Relaxed crystal structures

GeAs2Te4 (R-3m), no spin, relaxed in r2SCAN+rVV10:
{"group": "R-3m", "cell": {"a": 4.078, "c": 40.778}, "sites": [["Ge", "3a", 0, 0, 0], ["As", "6c", 0, 0, 0.2448], ["Te", "6c", 0, 0, 0.1268], ["Te", "6c", 0, 0, 0.3763]]}

GeAs2Te4 (R-3m), no spin, relaxed in r2SCAN+rVV10:
{"group": "R-3m", "cell": {"a": 4.094, "c": 39.769}, "sites": [["Ge", "3a", 0, 0, 0], ["As", "6c", 0, 0, 0.4237], ["Te", "6c", 0, 0, 0.1295], ["Te", "6c", 0, 0, 0.2896]]}
